Relaxed structures: Pmmn Ag3Sn(100) on P63mc AlN(0001)A

2 cells of Ag3Sn(100) on 8 of AlN(0001)A, with [010] along [11-20]; the film is strained by +4.0% and +3.0% in the plane and −3.2% along its normal. The learned potential PET-MAD placed the film on the substrate, for up to three pairs of terminations. DFT then relaxed up to 6 Å on each side of the interface, with the rest of the substrate held and the rest of the film rigid, and the same atoms of each slab alone.

The interface (30 Ag, 72 Al, 72 N and 10 Sn atoms), relaxed in r2SCAN+rVV10:
184
Lattice="6.2031 0 0 0 10.7442 0 0 0 46.08" pbc="T T F"
N 1.55 0.866 6.817
N 3.122 3.594 6.813
N 6.178 3.592 6.816
N 4.652 6.238 6.817
N 0.02 8.966 6.813
N 3.076 8.964 6.816
Al 0.213 1.912 7.349
Al 2.885 1.915 7.348
Al 1.548 4.227 7.349
Al 4.651 4.475 7.263
Al 3.315 7.284 7.349
Al 5.987 7.287 7.348
Al 4.65 9.599 7.349
Al 1.549 9.847 7.263
N 3.123 1.777 9.202
N 6.18 1.777 9.204
N 1.55 4.501 9.203
N 4.652 4.476 9.232
N 0.022 7.149 9.202
N 3.079 7.149 9.204
N 1.55 9.848 9.232
N 4.652 9.873 9.203
Al 1.55 0.866 9.778
Al 4.651 0.894 9.804
Al 3.126 3.595 9.778
Al 6.177 3.595 9.778
Al 4.652 6.238 9.778
Al 1.55 6.266 9.804
Al 0.024 8.967 9.778
Al 3.076 8.967 9.778
N 1.551 0.895 11.675
N 4.652 0.895 11.675
N 0 3.581 11.675
N 3.102 3.581 11.675
N 1.551 6.267 11.675
N 4.652 6.267 11.675
N 0 8.954 11.675
N 3.102 8.954 11.675
Al 0 1.791 12.263
Al 3.102 1.791 12.263
Al 1.551 4.477 12.263
Al 4.652 4.477 12.263
Al 0 7.163 12.263
Al 3.102 7.163 12.263
Al 1.551 9.849 12.263
Al 4.652 9.849 12.263
N 0 1.791 14.161
N 3.102 1.791 14.161
N 1.551 4.477 14.161
N 4.652 4.477 14.161
N 0 7.163 14.161
N 3.102 7.163 14.161
N 1.551 9.849 14.161
N 4.652 9.849 14.161
Al 1.551 0.895 14.749
Al 4.652 0.895 14.749
Al 0 3.581 14.749
Al 3.102 3.581 14.749
Al 1.551 6.267 14.749
Al 4.652 6.267 14.749
Al 0 8.954 14.749
Al 3.102 8.954 14.749
N 1.551 0.895 16.647
N 4.652 0.895 16.647
N 0 3.581 16.647
N 3.102 3.581 16.647
N 1.551 6.267 16.647
N 4.652 6.267 16.647
N 0 8.954 16.647
N 3.102 8.954 16.647
Al 0 1.791 17.235
Al 3.102 1.791 17.235
Al 1.551 4.477 17.235
Al 4.652 4.477 17.235
Al 0 7.163 17.235
Al 3.102 7.163 17.235
Al 1.551 9.849 17.235
Al 4.652 9.849 17.235
N 0 1.791 19.133
N 3.102 1.791 19.133
N 1.551 4.477 19.133
N 4.652 4.477 19.133
N 0 7.163 19.133
N 3.102 7.163 19.133
N 1.551 9.849 19.133
N 4.652 9.849 19.133
Al 1.551 0.895 19.721
Al 4.652 0.895 19.721
Al 0 3.581 19.721
Al 3.102 3.581 19.721
Al 1.551 6.267 19.721
Al 4.652 6.267 19.721
Al 0 8.954 19.721
Al 3.102 8.954 19.721
N 1.551 0.895 21.618
N 4.652 0.895 21.618
N 0 3.581 21.618
N 3.102 3.581 21.618
N 1.551 6.267 21.618
N 4.652 6.267 21.618
N 0 8.954 21.618
N 3.102 8.954 21.618
Al 0 1.791 22.207
Al 3.102 1.791 22.207
Al 1.551 4.477 22.207
Al 4.652 4.477 22.207
Al 0 7.163 22.207
Al 3.102 7.163 22.207
Al 1.551 9.849 22.207
Al 4.652 9.849 22.207
N 0.009 1.788 24.108
N 3.111 1.793 24.11
N 1.554 4.474 24.113
N 4.651 4.471 24.108
N 3.097 7.159 24.108
N 6.197 7.165 24.112
N 1.554 9.844 24.113
N 4.659 9.843 24.108
Al 1.563 0.893 24.682
Al 4.662 0.888 24.684
Al 0 3.581 24.69
Al 3.104 3.581 24.702
Al 1.543 6.267 24.687
Al 4.647 6.26 24.688
Al 0.003 8.954 24.702
Al 3.109 8.95 24.691
N 1.583 0.893 26.58
N 4.675 0.882 26.578
N 0.001 3.578 26.589
N 3.098 3.578 26.636
N 1.525 6.269 26.587
N 4.636 6.251 26.583
N 3.118 8.947 26.591
N 0.015 8.956 26.637
Al 0.023 1.78 27.178
Al 3.137 1.76 27.185
Al 1.527 4.495 27.188
Al 4.671 4.479 27.238
Al 6.174 7.137 27.187
Al 3.089 7.151 27.194
Al 1.591 9.865 27.183
Al 4.645 9.857 27.235
N 0.067 1.747 28.995
N 3.05 7.122 29.017
Ag 4.334 2.509 29.638
Ag 6.144 5.135 29.648
Ag 5.036 7.784 29.628
Ag 3.06 10.625 29.627
Ag 3.052 5.046 29.668
Ag 5.995 10.454 29.723
Sn 1.514 8.134 29.939
Sn 1.628 2.645 29.977
Ag 3.108 1.517 32.145
Ag 6.13 1.541 32.148
Sn 4.646 4.292 32.109
Ag 0.038 6.895 32.124
Ag 3.167 6.906 32.129
Sn 4.613 9.631 32.11
Ag 1.495 4.399 32.164
Ag 1.572 9.796 32.164
Ag 4.652 2.444 34.448
Sn 1.544 2.477 34.447
Ag 3.093 5.197 34.448
Ag 6.193 5.191 34.448
Sn 1.544 7.849 34.447
Ag 4.652 7.816 34.448
Ag 3.093 10.57 34.448
Ag 6.193 10.563 34.448
Ag 1.545 4.248 36.745
Ag 1.545 9.621 36.745
Ag 0.053 1.597 36.757
Ag 3.035 1.599 36.755
Sn 4.643 4.299 36.768
Ag 0.053 6.969 36.757
Ag 3.035 6.971 36.755
Sn 4.643 9.671 36.768
Ag 4.644 2.406 38.996
Ag 0.043 5.189 39.001
Ag 3.045 5.187 39.001
Ag 4.644 7.778 38.996
Ag 0.043 10.561 39.001
Ag 3.045 10.559 39.001
Sn 1.544 2.442 39.268
Sn 1.544 7.814 39.268

The strained slab of Pmmn Ag3Sn(100) alone (30 Ag and 10 Sn atoms), relaxed in r2SCAN+rVV10:
40
Lattice="6.2031 0 0 0 10.7442 0 0 0 23.04" pbc="T T F"
Sn 1.56 2.471 6.772
Sn 1.561 7.844 6.772
Ag 0.073 5.205 6.942
Ag 3.044 5.206 6.942
Ag 0.072 10.574 6.942
Ag 3.043 10.58 6.942
Ag 4.665 2.357 6.96
Ag 4.664 7.729 6.96
Ag 0.062 1.585 9.222
Ag 3.063 1.591 9.223
Ag 1.558 4.252 9.227
Sn 4.66 4.303 9.161
Ag 0.061 6.959 9.222
Ag 3.063 6.962 9.222
Ag 1.56 9.624 9.227
Sn 4.659 9.675 9.161
Ag 4.668 2.437 11.518
Sn 1.56 2.469 11.517
Ag 0.006 5.184 11.518
Ag 3.11 5.19 11.519
Sn 1.56 7.841 11.517
Ag 4.668 7.809 11.518
Ag 0.006 10.556 11.518
Ag 3.11 10.562 11.519
Ag 0.07 1.589 13.827
Ag 3.052 1.592 13.825
Ag 1.561 4.241 13.815
Sn 4.66 4.292 13.838
Ag 0.07 6.961 13.827
Ag 3.052 6.964 13.825
Ag 1.561 9.613 13.815
Sn 4.66 9.664 13.838
Ag 4.661 2.399 16.066
Ag 0.059 5.182 16.072
Ag 3.061 5.18 16.072
Ag 4.661 7.771 16.066
Ag 0.059 10.554 16.072
Ag 3.061 10.552 16.072
Sn 1.56 2.434 16.338
Sn 1.56 7.806 16.338

The interface (30 Ag, 72 Al, 72 N and 10 Sn atoms), relaxed in r2SCAN+rVV10:
184
Lattice="6.2031 0 0 0 10.7442 0 0 0 46.08" pbc="T T F"
Al 4.652 2.683 6.672
Al 1.55 8.056 6.672
N 4.652 1.018 7.513
N 3.21 3.516 7.516
N 6.093 3.517 7.516
N 1.55 6.39 7.513
N 0.108 8.888 7.516
N 2.991 8.889 7.516
N 1.548 0.893 7.758
N 4.65 6.265 7.758
Al 1.549 4.474 7.915
Al 4.651 9.846 7.915
Al 0.085 1.739 8.274
Al 3.015 1.738 8.273
Al 4.651 4.575 8.273
Al 3.187 7.111 8.274
Al 6.117 7.11 8.273
Al 1.55 9.947 8.273
N 1.549 4.475 9.931
N 4.651 9.847 9.931
N 3.11 1.794 10.137
N 6.194 1.795 10.137
N 4.651 4.465 10.137
N 0.009 7.166 10.137
N 3.092 7.167 10.137
N 1.549 9.837 10.137
Al 1.55 0.893 10.691
Al 4.651 0.88 10.673
Al 0.01 3.589 10.673
Al 3.088 3.586 10.671
Al 1.55 6.252 10.673
Al 4.652 6.265 10.691
Al 3.112 8.961 10.673
Al 6.19 8.958 10.671
N 1.551 0.895 12.567
N 4.652 0.895 12.567
N 0 3.581 12.567
N 3.102 3.581 12.567
N 1.551 6.267 12.567
N 4.652 6.267 12.567
N 0 8.954 12.567
N 3.102 8.954 12.567
Al 0 1.791 13.156
Al 3.102 1.791 13.156
Al 1.551 4.477 13.156
Al 4.652 4.477 13.156
Al 0 7.163 13.156
Al 3.102 7.163 13.156
Al 1.551 9.849 13.156
Al 4.652 9.849 13.156
N 0 1.791 15.053
N 3.102 1.791 15.053
N 1.551 4.477 15.053
N 4.652 4.477 15.053
N 0 7.163 15.053
N 3.102 7.163 15.053
N 1.551 9.849 15.053
N 4.652 9.849 15.053
Al 1.551 0.895 15.642
Al 4.652 0.895 15.642
Al 0 3.581 15.642
Al 3.102 3.581 15.642
Al 1.551 6.267 15.642
Al 4.652 6.267 15.642
Al 0 8.954 15.642
Al 3.102 8.954 15.642
N 1.551 0.895 17.539
N 4.652 0.895 17.539
N 0 3.581 17.539
N 3.102 3.581 17.539
N 1.551 6.267 17.539
N 4.652 6.267 17.539
N 0 8.954 17.539
N 3.102 8.954 17.539
Al 0 1.791 18.127
Al 3.102 1.791 18.127
Al 1.551 4.477 18.127
Al 4.652 4.477 18.127
Al 0 7.163 18.127
Al 3.102 7.163 18.127
Al 1.551 9.849 18.127
Al 4.652 9.849 18.127
N 0 1.791 20.025
N 3.102 1.791 20.025
N 1.551 4.477 20.025
N 4.652 4.477 20.025
N 0 7.163 20.025
N 3.102 7.163 20.025
N 1.551 9.849 20.025
N 4.652 9.849 20.025
Al 1.551 0.895 20.613
Al 4.652 0.895 20.613
Al 0 3.581 20.613
Al 3.102 3.581 20.613
Al 1.551 6.267 20.613
Al 4.652 6.267 20.613
Al 0 8.954 20.613
Al 3.102 8.954 20.613
N 1.551 0.895 22.511
N 4.652 0.895 22.511
N 0 3.581 22.511
N 3.102 3.581 22.511
N 1.551 6.267 22.511
N 4.652 6.267 22.511
N 0 8.954 22.511
N 3.102 8.954 22.511
Al 3.106 1.786 23.097
Al 6.198 1.79 23.106
Al 1.547 4.474 23.091
Al 4.654 4.472 23.093
Al 0.001 7.171 23.107
Al 3.102 7.168 23.096
Al 1.549 9.843 23.117
Al 4.654 9.85 23.107
N 3.103 1.786 24.988
N 6.197 1.792 25.005
N 1.537 4.47 24.983
N 4.652 4.463 24.993
N 3.107 7.16 24.991
N 6.202 7.168 25.018
N 1.545 9.842 25.026
N 4.655 9.852 24.986
Al 1.55 0.902 25.533
Al 4.649 6.252 25.535
Al 4.646 0.869 25.643
Al 0.001 3.579 25.6
Al 3.085 3.578 25.559
Al 1.56 6.253 25.56
Al 3.136 8.961 25.628
Al 6.165 8.973 25.657
N 3.089 3.568 27.446
N 1.554 0.903 27.46
N 4.64 1.003 27.482
N 6.15 3.554 27.528
N 4.653 6.225 27.455
N 1.576 6.259 27.457
N 0.077 8.9 27.541
N 3.079 8.904 27.473
Al 1.605 9.828 27.841
Al 0.011 7.139 27.923
Al 6.175 1.739 27.998
Al 3.12 1.781 27.986
Al 3.12 7.193 27.952
Al 4.607 4.444 28.061
Sn 1.518 4.454 28.603
Sn 6.008 9.125 30.057
Ag 3.075 8.993 30.236
Ag 4.715 1.045 30.259
Ag 4.652 6.347 30.345
Ag 1.527 1.222 30.363
Ag 3.435 3.635 30.465
Ag 1.405 6.607 30.451
Ag 0.032 0.206 32.605
Sn 3.124 0.183 32.565
Ag 4.881 2.779 32.614
Ag 1.621 2.898 32.63
Sn 3.081 5.535 32.625
Ag 6.18 5.523 32.626
Ag 4.668 8.192 32.612
Ag 1.527 8.306 32.648
Ag 1.567 1.082 34.926
Ag 4.666 1.076 34.926
Sn 0.017 3.733 34.925
Ag 3.125 3.701 34.925
Ag 4.666 6.448 34.926
Ag 1.567 6.454 34.926
Sn 0.017 9.105 34.925
Ag 3.125 9.073 34.925
Ag 0.018 0.133 37.222
Sn 3.117 0.184 37.245
Ag 1.509 2.856 37.232
Ag 4.73 2.853 37.234
Ag 0.018 5.505 37.222
Sn 3.117 5.556 37.245
Ag 1.509 8.228 37.232
Ag 4.73 8.225 37.234
Ag 1.518 1.071 39.479
Ag 4.72 1.073 39.479
Ag 3.118 3.663 39.473
Ag 1.518 6.444 39.479
Ag 4.72 6.445 39.479
Ag 3.118 9.035 39.473
Sn 0.017 3.698 39.745
Sn 0.017 9.07 39.745
